Relaxed structures from a DFT study of interstitial O in GaN (P63mc)

They can include metastable forms and reference structures, such as a clean host or a free molecule. Learned potentials proposed many of the starting structures, and made any amorphous part.

A periodic cell (Ga150N150O, charge +1, net moment 1 μB), relaxed in r2SCAN:
301
Lattice="15.919 0 0 -7.9595 13.7863 0 0 0 15.5531" pbc="T T T"
Ga 0 1.839 0.003
Ga 3.182 1.839 0.004
Ga 6.363 1.834 0.005
Ga 9.548 1.835 0
Ga 12.732 1.836 0.004
Ga -1.588 4.593 0
Ga 1.591 4.595 0.003
Ga 4.768 4.595 0.008
Ga 7.947 4.573 0.036
Ga 11.138 4.585 0.009
Ga -3.177 7.363 0.009
Ga 0 7.356 0.004
Ga 3.167 7.357 0.01
Ga 6.324 7.368 0.044
Ga -4.763 10.132 0.036
Ga -1.591 10.114 0
Ga 1.585 10.114 0.002
Ga 4.759 10.12 0.006
Ga 7.924 10.139 0.044
Ga -6.371 12.874 0.008
Ga -3.183 12.873 0.005
Ga -0.004 12.869 0.002
Ga 3.176 12.871 0.002
Ga 6.355 12.879 0.01
N -1.591 4.595 1.948
N 9.548 7.354 1.938
N -0.001 1.838 1.954
N 3.183 1.839 1.955
N 6.365 1.838 1.956
N 9.549 1.838 1.951
N 12.732 1.838 1.952
N 1.591 4.596 1.954
N 4.773 4.597 1.958
N 7.955 4.591 1.975
N 11.141 4.599 1.952
N -3.188 7.353 1.952
N -0.002 7.355 1.952
N 3.178 7.356 1.959
N 6.354 7.36 1.982
N -4.774 10.116 1.975
N -1.593 10.112 1.951
N 1.587 10.113 1.953
N 4.767 10.115 1.957
N 7.946 10.118 1.982
N -6.37 12.869 1.958
N -3.186 12.869 1.956
N -0.004 12.869 1.953
N 3.179 12.87 1.953
N 6.362 12.871 1.959
Ga 1.591 0.922 2.596
Ga 4.774 0.92 2.597
Ga 7.957 0.919 2.594
Ga 11.14 0.919 2.593
Ga 14.325 0.922 2.595
Ga 0.001 3.675 2.592
Ga 3.181 3.676 2.596
Ga 6.358 3.672 2.602
Ga 9.55 3.67 2.595
Ga 12.739 3.675 2.586
Ga -1.589 6.431 2.586
Ga 1.588 6.433 2.595
Ga 4.762 6.431 2.605
Ga 7.955 6.436 2.594
Ga 11.137 6.437 2.591
Ga -3.18 9.195 2.595
Ga -0.002 9.193 2.593
Ga 3.176 9.194 2.597
Ga 6.352 9.2 2.611
Ga 9.547 9.193 2.594
Ga -4.777 11.958 2.602
Ga -1.594 11.95 2.594
Ga 1.588 11.95 2.593
Ga 4.769 11.953 2.597
Ga 7.955 11.961 2.605
N 1.593 0.919 4.547
N 4.776 0.919 4.549
N 7.958 0.919 4.547
N 11.142 0.919 4.545
N 14.328 0.919 4.546
N 0.003 3.675 4.543
N 3.184 3.675 4.547
N 9.55 3.671 4.541
N 12.741 3.672 4.535
N -1.585 6.43 4.535
N 1.593 6.432 4.546
N 7.959 6.435 4.55
N 11.144 6.433 4.545
N -3.18 9.195 4.541
N -0.001 9.192 4.545
N 3.181 9.192 4.549
N 9.55 9.19 4.55
N -1.593 11.949 4.547
N 1.59 11.949 4.546
N 4.773 11.949 4.549
N 6.364 3.674 4.551
N 4.771 6.431 4.553
N 6.361 9.195 4.557
N -4.776 11.952 4.551
N 7.959 11.953 4.553
Ga 0.001 1.838 5.183
Ga 3.184 1.838 5.186
Ga 6.367 1.836 5.188
Ga 9.551 1.834 5.185
Ga 12.736 1.834 5.18
Ga -1.588 4.593 5.176
Ga 1.593 4.594 5.183
Ga 4.773 4.593 5.19
Ga 7.958 4.589 5.175
Ga 11.147 4.581 5.161
Ga -3.17 7.356 5.161
Ga 0.004 7.354 5.18
Ga 3.18 7.354 5.187
Ga 6.36 7.355 5.179
Ga 9.551 7.353 5.182
Ga -4.771 10.114 5.175
Ga -1.589 10.113 5.185
Ga 1.59 10.112 5.185
Ga 4.769 10.114 5.191
Ga 7.954 10.115 5.179
Ga -6.367 12.871 5.19
Ga -3.182 12.869 5.188
Ga -0.001 12.867 5.185
Ga 3.181 12.868 5.185
Ga 6.364 12.869 5.187
N 0.004 1.835 7.136
N 3.186 1.837 7.139
N 6.369 1.837 7.141
N 9.551 1.836 7.138
N 12.739 1.829 7.132
N -1.585 4.591 7.129
N 1.596 4.593 7.136
N 4.778 4.594 7.142
N 7.96 4.586 7.13
N 11.152 4.566 7.107
N -3.154 7.359 7.107
N 0.01 7.354 7.132
N 3.185 7.355 7.139
N 6.36 7.356 7.133
N -4.767 10.114 7.13
N -1.59 10.111 7.138
N 1.592 10.111 7.138
N 4.774 10.111 7.143
N 7.953 10.114 7.133
N -6.366 12.865 7.142
N -3.182 12.867 7.141
N 0 12.867 7.138
N 3.182 12.867 7.138
N 6.367 12.865 7.139
N 9.56 7.347 7.155
Ga 7.935 6.418 7.735
Ga 11.198 6.402 7.685
Ga 9.552 9.22 7.735
Ga 1.595 0.918 7.777
Ga 4.776 0.918 7.777
Ga 7.96 0.917 7.777
Ga 11.144 0.917 7.774
Ga 14.332 0.916 7.772
Ga 0.007 3.672 7.772
Ga 3.186 3.674 7.777
Ga 6.367 3.672 7.778
Ga 9.555 3.672 7.768
Ga 12.749 3.663 7.763
Ga -1.573 6.428 7.763
Ga 1.597 6.431 7.772
Ga 4.77 6.432 7.776
Ga -3.178 9.19 7.768
Ga 0.002 9.191 7.774
Ga 3.181 9.192 7.777
Ga 6.363 9.193 7.777
Ga -1.59 11.948 7.777
Ga 1.591 11.948 7.776
Ga 4.773 11.95 7.777
Ga -4.772 11.951 7.778
Ga 7.958 11.953 7.776
N 11.228 6.385 9.625
N 1.597 0.915 9.731
N 4.778 0.918 9.731
N 7.961 0.92 9.73
N 11.143 0.92 9.728
N 14.335 0.914 9.724
N 0.011 3.67 9.726
N 3.19 3.674 9.731
N 6.375 3.681 9.735
N 9.556 3.682 9.729
N 12.756 3.66 9.717
N -1.567 6.424 9.717
N 1.601 6.429 9.724
N 4.779 6.433 9.73
N 7.952 6.432 9.712
N -3.187 9.184 9.729
N -0.001 9.19 9.728
N 3.181 9.192 9.731
N 6.366 9.192 9.736
N 9.549 9.198 9.712
N -4.776 11.939 9.735
N -1.592 11.946 9.73
N 1.59 11.949 9.729
N 4.773 11.949 9.731
N 7.961 11.945 9.73
Ga 9.612 7.317 9.992
Ga 11.167 4.571 10.341
Ga -3.151 7.344 10.341
Ga 0.005 1.833 10.366
Ga 3.187 1.836 10.368
Ga 6.369 1.837 10.365
Ga 9.552 1.837 10.367
Ga 12.744 1.825 10.359
Ga -1.577 4.587 10.359
Ga 1.599 4.593 10.366
Ga 4.777 4.596 10.369
Ga 7.966 4.598 10.37
Ga 0.016 7.352 10.359
Ga 3.183 7.354 10.364
Ga 6.358 7.359 10.371
Ga -4.775 10.103 10.37
Ga -1.591 10.109 10.367
Ga 1.589 10.113 10.367
Ga 4.768 10.114 10.371
Ga 7.949 10.114 10.371
Ga -6.367 12.866 10.369
Ga -3.182 12.866 10.365
Ga -0.001 12.867 10.368
Ga 3.18 12.868 10.367
Ga 6.365 12.867 10.364
O 10.06 7.059 11.864
N 0.004 1.833 12.32
N 3.186 1.837 12.322
N 6.367 1.835 12.32
N 9.547 1.848 12.322
N 12.741 1.812 12.313
N 11.191 4.523 12.305
N -1.576 4.586 12.318
N 1.598 4.595 12.32
N 4.773 4.596 12.326
N 7.956 4.606 12.331
N -3.098 7.347 12.305
N 0.025 7.36 12.313
N 3.157 7.363 12.317
N 6.276 7.369 12.326
N -4.787 10.107 12.331
N -1.603 10.109 12.322
N 1.581 10.118 12.32
N 4.755 10.122 12.324
N 7.9 10.181 12.326
N -6.37 12.869 12.326
N -3.182 12.869 12.32
N -0.005 12.87 12.321
N 3.171 12.872 12.32
N 6.345 12.885 12.317
N 9.112 7.606 12.655
Ga 1.596 0.923 12.963
Ga 4.775 0.919 12.962
Ga 7.959 0.919 12.961
Ga 11.138 0.919 12.959
Ga 14.33 0.92 12.963
Ga 12.78 3.619 12.961
Ga 0.016 3.667 12.96
Ga 3.183 3.671 12.963
Ga 6.353 3.656 12.966
Ga 9.556 3.679 12.968
Ga 11.429 6.268 13.001
Ga -1.52 6.423 12.961
Ga 1.593 6.431 12.963
Ga 4.709 6.432 12.97
Ga -3.184 9.185 12.968
Ga -0.003 9.196 12.959
Ga 3.167 9.198 12.962
Ga 6.333 9.21 12.976
Ga -1.592 11.949 12.961
Ga -4.766 11.971 12.966
Ga 1.584 11.952 12.961
Ga 4.761 11.959 12.962
Ga 7.927 12.006 12.97
Ga 7.716 6.354 13.075
Ga 9.499 9.441 13.075
N 1.591 0.921 14.915
N 4.773 0.92 14.914
N 7.956 0.921 14.914
N 11.14 0.924 14.911
N 14.324 0.926 14.915
N 0.001 3.676 14.912
N 3.181 3.676 14.915
N 6.361 3.674 14.917
N 9.545 3.683 14.918
N 12.735 3.678 14.912
N -1.594 6.433 14.912
N 1.584 6.432 14.915
N 4.757 6.435 14.923
N 11.134 6.439 14.884
N -3.193 9.193 14.918
N -0.006 9.191 14.911
N 3.175 9.193 14.915
N 6.358 9.196 14.928
N -1.596 11.95 14.914
N -4.777 11.955 14.917
N 1.586 11.951 14.914
N 4.769 11.955 14.915
N 7.949 11.963 14.923
N 7.908 6.419 14.986
N 9.538 9.243 14.986
Ga 9.527 7.366 15.535

A periodic cell (Ga150N150O), relaxed in r2SCAN:
301
Lattice="15.919 0 0 -7.9595 13.7863 0 0 0 15.5531" pbc="T T T"
Ga -0.004 1.84 0
Ga 3.178 1.843 0.003
Ga 6.366 1.839 0.001
Ga 9.552 1.841 0
Ga 12.733 1.839 0
Ga 1.594 4.589 0.001
Ga 4.777 4.594 0.001
Ga 7.96 4.595 0.001
Ga 11.141 4.593 0
Ga -3.191 7.339 0.03
Ga 0.01 7.332 0.026
Ga 3.191 7.349 0
Ga 6.369 7.352 0.001
Ga 9.55 7.353 0.001
Ga -4.804 10.119 0.038
Ga 1.615 10.111 0.026
Ga 4.782 10.111 0.001
Ga 7.952 10.112 0.003
Ga -6.376 12.872 0
Ga -3.206 12.886 0.038
Ga 0.008 12.88 0.03
Ga 6.363 12.87 0
N -1.593 4.589 1.95
N -1.591 10.109 1.947
N 3.188 12.871 1.95
N -0.003 1.839 1.953
N 3.18 1.84 1.955
N 6.366 1.84 1.954
N 9.552 1.84 1.953
N 12.734 1.839 1.953
N 1.592 4.59 1.953
N 4.776 4.594 1.954
N 7.96 4.595 1.954
N 11.142 4.594 1.953
N -3.187 7.343 1.974
N 0.002 7.341 1.972
N 3.189 7.35 1.951
N 6.369 7.353 1.954
N 9.549 7.353 1.954
N -4.79 10.117 1.981
N 1.603 10.114 1.972
N 4.78 10.112 1.953
N 7.955 10.112 1.955
N -6.376 12.872 1.953
N -3.198 12.876 1.981
N 0.006 12.874 1.974
N 6.365 12.869 1.953
Ga 1.588 0.922 2.594
Ga 4.773 0.929 2.599
Ga 7.96 0.927 2.597
Ga 11.143 0.921 2.593
Ga 14.325 0.92 2.593
Ga -0.001 3.675 2.593
Ga 3.184 3.676 2.594
Ga 6.368 3.677 2.593
Ga 9.551 3.676 2.594
Ga 12.734 3.675 2.593
Ga -1.594 6.423 2.593
Ga 1.601 6.426 2.59
Ga 4.779 6.432 2.593
Ga 7.959 6.433 2.593
Ga 11.136 6.429 2.597
Ga -3.184 9.193 2.583
Ga -0.001 9.191 2.582
Ga 3.194 9.186 2.59
Ga 6.367 9.19 2.594
Ga 9.541 9.188 2.599
Ga -1.594 11.947 2.583
Ga 4.776 11.949 2.593
Ga -4.79 11.956 2.603
Ga 1.6 11.955 2.593
Ga 7.955 11.95 2.594
N 1.589 0.921 4.547
N 4.775 0.929 4.548
N 7.959 0.928 4.546
N 11.143 0.921 4.546
N 14.325 0.92 4.546
N -0.001 3.676 4.546
N 3.185 3.676 4.546
N 6.368 3.677 4.547
N 9.551 3.676 4.547
N 12.733 3.676 4.546
N -1.596 6.423 4.538
N 1.604 6.425 4.537
N 4.779 6.431 4.546
N 7.959 6.432 4.547
N 11.135 6.429 4.546
N -3.188 9.19 4.542
N 0.004 9.188 4.54
N 3.197 9.184 4.537
N 6.368 9.19 4.546
N 9.542 9.187 4.548
N 4.775 11.948 4.546
N 7.956 11.949 4.547
N -4.786 11.954 4.548
N -1.593 11.952 4.542
N 1.599 11.957 4.538
Ga 0.004 7.334 5.149
Ga 1.61 10.116 5.149
Ga -0.003 1.839 5.186
Ga 3.181 1.841 5.187
Ga 6.368 1.842 5.188
Ga 9.552 1.84 5.187
Ga 12.734 1.839 5.186
Ga -1.593 4.591 5.187
Ga 1.593 4.592 5.185
Ga 4.777 4.595 5.185
Ga 7.959 4.595 5.186
Ga 11.142 4.593 5.187
Ga -3.186 7.344 5.165
Ga 3.188 7.35 5.183
Ga 6.368 7.352 5.185
Ga 9.548 7.351 5.188
Ga -4.787 10.113 5.166
Ga -1.593 10.111 5.164
Ga 4.779 10.11 5.185
Ga 7.956 10.111 5.187
Ga -6.375 12.871 5.189
Ga -3.192 12.875 5.166
Ga 0.006 12.873 5.165
Ga 3.187 12.87 5.187
Ga 6.365 12.869 5.186
N -0.003 1.839 7.139
N 3.18 1.84 7.139
N 6.368 1.838 7.141
N 9.552 1.84 7.14
N 12.733 1.839 7.139
N -1.594 4.593 7.14
N 1.594 4.589 7.137
N 4.777 4.594 7.138
N 7.96 4.595 7.139
N 11.142 4.594 7.141
N -3.186 7.336 7.115
N 0.006 7.316 7.088
N 3.185 7.352 7.136
N 6.369 7.352 7.138
N 9.552 7.352 7.141
N -4.795 10.118 7.115
N -1.59 10.109 7.13
N 1.626 10.123 7.088
N 4.782 10.111 7.137
N 7.956 10.112 7.139
N -6.374 12.871 7.14
N -3.201 12.879 7.115
N 0.013 12.877 7.115
N 3.185 12.869 7.14
N 6.365 12.869 7.139
Ga -3.22 9.173 7.705
Ga 0.057 9.158 7.65
Ga -1.595 11.988 7.705
Ga 1.588 0.922 7.779
Ga 4.771 0.925 7.775
Ga 7.962 0.921 7.779
Ga 11.143 0.919 7.779
Ga 14.325 0.92 7.778
Ga -0.001 3.677 7.778
Ga 3.185 3.676 7.778
Ga 6.368 3.676 7.779
Ga 9.551 3.676 7.779
Ga 12.735 3.676 7.779
Ga -1.588 6.435 7.769
Ga 1.595 6.426 7.774
Ga 4.777 6.433 7.777
Ga 7.959 6.433 7.779
Ga 11.143 6.43 7.779
Ga 3.192 9.191 7.774
Ga 6.368 9.19 7.778
Ga 9.544 9.192 7.775
Ga 1.593 11.944 7.769
Ga 4.775 11.948 7.778
Ga 7.955 11.95 7.779
Ga -4.781 11.951 7.769
N 0.086 9.141 9.555
N 1.588 0.921 9.731
N 4.772 0.92 9.728
N 7.958 0.911 9.733
N 11.141 0.916 9.732
N 14.324 0.921 9.73
N -0.002 3.68 9.731
N 3.186 3.675 9.729
N 6.37 3.674 9.731
N 9.553 3.676 9.732
N 12.736 3.679 9.732
N -1.589 6.447 9.727
N 1.597 6.427 9.727
N 4.78 6.431 9.73
N 7.962 6.433 9.731
N 11.15 6.439 9.733
N -3.221 9.183 9.66
N 3.192 9.19 9.727
N 6.369 9.189 9.729
N 9.549 9.193 9.728
N 1.582 11.938 9.727
N 4.772 11.948 9.731
N -4.78 11.95 9.726
N -1.604 11.984 9.66
N 7.955 11.95 9.731
Ga -1.562 10.093 9.917
Ga -0.005 1.841 10.369
Ga 3.181 1.84 10.368
Ga 6.367 1.835 10.369
Ga 9.549 1.835 10.368
Ga 12.733 1.84 10.37
Ga -1.591 4.606 10.369
Ga 1.593 4.595 10.367
Ga 4.777 4.594 10.369
Ga 7.96 4.595 10.37
Ga 11.145 4.599 10.368
Ga -3.176 7.37 10.369
Ga 0.008 7.372 10.36
Ga 3.186 7.351 10.367
Ga 6.37 7.352 10.369
Ga 9.553 7.355 10.369
Ga -4.779 10.114 10.365
Ga 1.579 10.093 10.36
Ga 4.777 10.109 10.367
Ga 7.957 10.111 10.368
Ga -6.372 12.87 10.37
Ga -3.189 12.868 10.365
Ga -0.011 12.851 10.369
Ga 3.175 12.861 10.369
Ga 6.362 12.869 10.369
O -1.045 9.794 11.628
N -0.007 1.841 12.322
N 3.173 1.845 12.32
N 6.366 1.838 12.324
N 9.55 1.838 12.322
N 12.731 1.84 12.322
N -1.596 4.605 12.323
N 1.596 4.583 12.32
N 4.778 4.592 12.322
N 7.961 4.595 12.322
N 11.143 4.597 12.322
N 0.029 7.322 12.329
N 3.194 7.347 12.323
N -3.185 7.371 12.327
N 6.372 7.352 12.322
N 9.551 7.354 12.324
N -4.813 10.114 12.319
N 1.632 10.1 12.329
N 4.788 10.112 12.32
N 7.948 10.115 12.32
N -6.375 12.871 12.324
N -3.206 12.897 12.319
N -0.017 12.858 12.327
N 3.173 12.865 12.323
N 6.361 12.871 12.322
N -1.72 10.184 12.859
Ga 1.585 0.923 12.961
Ga 4.76 0.94 12.963
Ga 7.961 0.921 12.961
Ga 11.141 0.918 12.96
Ga 14.322 0.922 12.961
Ga -0.003 3.68 12.959
Ga 3.185 3.676 12.961
Ga 6.37 3.676 12.962
Ga 9.552 3.676 12.961
Ga 12.735 3.679 12.96
Ga -1.586 6.446 12.966
Ga 1.61 6.41 12.965
Ga 4.783 6.429 12.96
Ga 7.961 6.431 12.962
Ga 11.142 6.431 12.961
Ga 0.112 9.126 13.037
Ga 3.213 9.187 12.965
Ga 6.368 9.19 12.961
Ga 9.525 9.193 12.963
Ga 1.584 11.936 12.966
Ga 4.771 11.949 12.959
Ga -4.783 11.952 12.967
Ga 7.952 11.952 12.961
Ga -3.298 9.163 13.061
Ga -1.625 12.061 13.061
N 1.587 0.923 14.914
N 4.768 0.928 14.918
N 7.961 0.923 14.916
N 11.142 0.92 14.913
N 14.324 0.921 14.914
N -0.001 3.677 14.913
N 3.186 3.677 14.914
N 6.369 3.676 14.915
N 9.551 3.677 14.913
N 12.733 3.677 14.913
N -1.593 6.438 14.922
N 1.601 6.424 14.92
N 4.781 6.43 14.913
N 7.96 6.432 14.915
N 11.141 6.43 14.916
N 3.197 9.188 14.92
N 6.368 9.189 14.914
N 9.54 9.193 14.918
N 1.587 11.946 14.922
N 4.774 11.948 14.913
N 7.954 11.95 14.914
N -4.781 11.951 14.923
N -3.232 9.177 15.001
N 0.04 9.167 14.979
N -1.604 11.996 15.001
Ga -1.589 10.108 15.524
Ga -1.593 4.595 15.55
Ga 3.183 12.869 15.55

A periodic cell (Ga150N150O, charge -2), relaxed in r2SCAN:
301
Lattice="15.919 0 0 -7.9595 13.7863 0 0 0 15.5531" pbc="T T T"
Ga 7.972 4.595 0.001
Ga 11.128 4.595 0.001
Ga -3.192 7.365 0.001
Ga 6.373 7.365 0.001
Ga 9.55 7.353 0.003
Ga -4.77 10.099 0.001
Ga 7.951 10.099 0.001
Ga -1.665 4.637 0.05
Ga 4.846 4.637 0.05
Ga -6.369 12.784 0.05
N -0.003 1.837 1.948
N 3.184 1.837 1.948
N 1.591 4.597 1.948
N 6.368 1.84 1.951
N 9.55 1.84 1.954
N 12.732 1.84 1.951
N -1.63 4.617 2.005
N 4.811 4.617 2.004
N 7.967 4.599 1.959
N 11.133 4.599 1.959
N -3.192 7.359 1.959
N -0.004 7.354 1.951
N 3.185 7.354 1.951
N 6.373 7.359 1.959
N 9.55 7.353 1.96
N -4.775 10.101 1.959
N -1.594 10.11 1.954
N 1.591 10.112 1.951
N 4.775 10.109 1.954
N 7.956 10.101 1.959
N -6.369 12.825 2.004
N -3.186 12.865 1.951
N 0 12.867 1.951
N 3.181 12.867 1.951
N 6.367 12.865 1.951
Ga 1.591 0.912 2.558
Ga 4.765 0.925 2.576
Ga 7.956 0.92 2.585
Ga 11.145 0.92 2.585
Ga 14.335 0.925 2.576
Ga -0.007 3.68 2.558
Ga 3.188 3.68 2.558
Ga 6.38 3.675 2.604
Ga 9.55 3.677 2.596
Ga 12.72 3.675 2.604
Ga -1.599 6.446 2.604
Ga 1.591 6.423 2.576
Ga 4.78 6.446 2.604
Ga 7.959 6.434 2.597
Ga 11.141 6.434 2.597
Ga -3.185 9.191 2.596
Ga -0.001 9.188 2.585
Ga 3.182 9.188 2.585
Ga 6.367 9.191 2.596
Ga 9.55 9.19 2.597
Ga -4.769 11.937 2.604
Ga 1.591 11.948 2.588
Ga 7.95 11.937 2.604
Ga -1.595 11.95 2.585
Ga 4.776 11.95 2.585
N 1.591 0.914 4.529
N 4.78 0.916 4.536
N 7.961 0.917 4.54
N 11.139 0.917 4.54
N 14.32 0.916 4.536
N -0.006 3.679 4.529
N 3.187 3.679 4.529
N 1.591 6.441 4.536
N -0.001 9.195 4.54
N 3.182 9.195 4.54
N -1.59 11.947 4.54
N 1.591 11.948 4.542
N 4.771 11.947 4.54
N 6.377 3.675 4.554
N 9.55 3.677 4.551
N 12.724 3.675 4.554
N -1.597 6.444 4.554
N 4.778 6.444 4.554
N 7.959 6.434 4.553
N 11.141 6.434 4.553
N -3.185 9.191 4.551
N 6.366 9.191 4.551
N 9.55 9.19 4.553
N -4.77 11.94 4.554
N 7.951 11.94 4.554
Ga 0 1.839 5.158
Ga 3.181 1.839 5.158
Ga 6.368 1.836 5.178
Ga 9.55 1.837 5.183
Ga 12.732 1.836 5.178
Ga -1.593 4.595 5.171
Ga 1.591 4.594 5.158
Ga 4.774 4.595 5.171
Ga 7.96 4.596 5.194
Ga 11.14 4.596 5.194
Ga -3.186 7.354 5.194
Ga -0.001 7.355 5.178
Ga 3.182 7.355 5.178
Ga 6.367 7.354 5.194
Ga 9.55 7.353 5.191
Ga -4.776 10.109 5.194
Ga -1.592 10.111 5.183
Ga 1.591 10.11 5.18
Ga 4.773 10.111 5.183
Ga 7.957 10.109 5.194
Ga -6.369 12.868 5.171
Ga -3.183 12.867 5.178
Ga -0.001 12.867 5.18
Ga 3.182 12.867 5.18
Ga 6.364 12.867 5.178
N -0.006 1.836 7.11
N 3.187 1.836 7.11
N 6.374 1.841 7.126
N 9.55 1.839 7.136
N 12.726 1.841 7.126
N -1.599 4.599 7.122
N 1.591 4.601 7.11
N 4.78 4.599 7.122
N 7.96 4.597 7.145
N 11.14 4.597 7.145
N -3.187 7.354 7.145
N -0.008 7.359 7.126
N 3.189 7.359 7.126
N 6.368 7.354 7.145
N 9.55 7.353 7.144
N -4.777 10.108 7.145
N -1.594 10.11 7.136
N 1.591 10.111 7.133
N 4.775 10.11 7.136
N 7.958 10.108 7.145
N -6.369 12.861 7.122
N -3.183 12.859 7.126
N -0.001 12.867 7.133
N 3.182 12.867 7.133
N 6.364 12.859 7.126
Ga 1.59 0.919 7.752
Ga 4.78 0.916 7.752
Ga 7.958 0.92 7.776
Ga 11.142 0.92 7.776
Ga 14.32 0.916 7.752
Ga -0.002 3.677 7.752
Ga 3.183 3.677 7.752
Ga 6.361 3.677 7.778
Ga 9.55 3.676 7.784
Ga 12.739 3.677 7.778
Ga -1.591 6.429 7.778
Ga 1.591 6.441 7.752
Ga 4.772 6.429 7.778
Ga 7.958 6.434 7.786
Ga 11.142 6.434 7.786
Ga -3.185 9.191 7.784
Ga -0.002 9.19 7.776
Ga 3.183 9.191 7.776
Ga 6.366 9.191 7.784
Ga 9.55 9.191 7.786
Ga -1.594 11.948 7.776
Ga 1.591 11.948 7.776
Ga 4.775 11.948 7.776
Ga -4.78 11.953 7.778
Ga 7.961 11.953 7.778
N 1.591 0.918 9.686
N 4.802 0.903 9.683
N 7.963 0.918 9.725
N 11.137 0.918 9.725
N 14.298 0.903 9.683
N -0.002 3.677 9.686
N 3.183 3.677 9.686
N 6.362 3.677 9.728
N 9.55 3.677 9.735
N 12.739 3.677 9.728
N -1.592 6.429 9.728
N 4.773 6.429 9.728
N 7.958 6.434 9.735
N 11.142 6.434 9.735
N 1.59 6.465 9.683
N -3.186 9.191 9.735
N -0.003 9.196 9.725
N 3.184 9.196 9.725
N 6.367 9.191 9.735
N 9.55 9.191 9.735
N -1.59 11.945 9.725
N 1.591 11.948 9.727
N 4.771 11.945 9.725
N -4.78 11.952 9.728
N 7.961 11.952 9.728
Ga -0.019 1.828 10.325
Ga 3.2 1.828 10.325
Ga 1.591 4.616 10.325
Ga 6.364 1.837 10.366
Ga 9.55 1.837 10.372
Ga 12.736 1.836 10.366
Ga -1.571 4.583 10.389
Ga 4.752 4.583 10.389
Ga 7.951 4.593 10.376
Ga 11.149 4.593 10.376
Ga -3.179 7.348 10.376
Ga 6.36 7.348 10.376
Ga 0.001 7.352 10.366
Ga 3.18 7.352 10.366
Ga 9.55 7.353 10.377
Ga -4.778 10.118 10.376
Ga -1.592 10.111 10.372
Ga 1.591 10.109 10.369
Ga 4.773 10.111 10.372
Ga 7.959 10.118 10.376
Ga -6.369 12.893 10.389
Ga -3.185 12.87 10.366
Ga -0.002 12.868 10.369
Ga 3.183 12.868 10.369
Ga 6.366 12.87 10.366
N -0.112 1.774 12.206
N 3.293 1.774 12.207
N 1.591 4.724 12.207
N 6.397 1.838 12.316
N 9.55 1.839 12.322
N 12.703 1.838 12.316
N -1.573 4.584 12.332
N 4.754 4.584 12.332
N 7.956 4.595 12.325
N 11.145 4.595 12.325
N -3.184 7.351 12.325
N -0.017 7.379 12.316
N 3.198 7.379 12.316
N 6.365 7.351 12.325
N 9.55 7.353 12.328
N -4.778 10.113 12.325
N -1.594 10.11 12.322
N 1.59 10.113 12.322
N 4.775 10.11 12.322
N 7.959 10.113 12.325
N -3.17 12.841 12.316
N 6.351 12.841 12.316
N -6.369 12.891 12.332
N 0.001 12.866 12.322
N 3.18 12.866 12.322
Ga 4.795 0.907 12.933
Ga 14.305 0.907 12.933
Ga 1.591 6.458 12.933
Ga 7.963 0.921 12.962
Ga 11.137 0.921 12.962
Ga 1.591 1.032 13
Ga 0.096 3.62 12.999
Ga 3.084 3.62 13
Ga 6.343 3.678 12.963
Ga 9.55 3.678 12.959
Ga 12.757 3.678 12.963
Ga -1.583 6.413 12.963
Ga 4.764 6.413 12.963
Ga 7.955 6.432 12.963
Ga 11.145 6.432 12.963
Ga -3.186 9.19 12.959
Ga -0.006 9.195 12.962
Ga 3.186 9.195 12.962
Ga 6.367 9.19 12.959
Ga 9.55 9.195 12.963
Ga -1.592 11.943 12.962
Ga 1.591 11.948 12.96
Ga 4.773 11.943 12.962
Ga -4.79 11.968 12.963
Ga 7.971 11.968 12.963
O 1.59 2.758 13.754
N 4.77 0.922 14.898
N 7.958 0.919 14.917
N 11.142 0.919 14.917
N 14.33 0.922 14.897
N 6.401 3.682 14.919
N 9.55 3.674 14.913
N 12.699 3.682 14.919
N 1.591 6.429 14.898
N 7.963 6.436 14.919
N 11.137 6.436 14.919
N -1.616 6.461 14.919
N 4.797 6.461 14.919
N -3.183 9.192 14.913
N -0.001 9.191 14.917
N 3.182 9.191 14.917
N 6.364 9.192 14.913
N 9.55 9.186 14.919
N -4.764 11.915 14.919
N -1.593 11.948 14.917
N 1.591 11.948 14.914
N 4.774 11.948 14.917
N 7.946 11.915 14.919
N 1.591 0.761 15.033
N -0.139 3.756 15.033
N 3.32 3.756 15.033
Ga 6.351 1.844 15.543
Ga 12.749 1.844 15.543
Ga 0.045 1.866 15.504
Ga 3.136 1.865 15.505
Ga 1.59 4.542 15.505
Ga 0.002 7.337 15.543
Ga 3.179 7.337 15.543
Ga 1.591 10.107 15.549
Ga -3.197 12.878 15.543
Ga -0.004 12.869 15.549
Ga 3.185 12.869 15.549
Ga 6.378 12.878 15.543
Ga 9.55 1.838 15.551
Ga -1.593 10.11 15.551
Ga 4.774 10.11 15.551
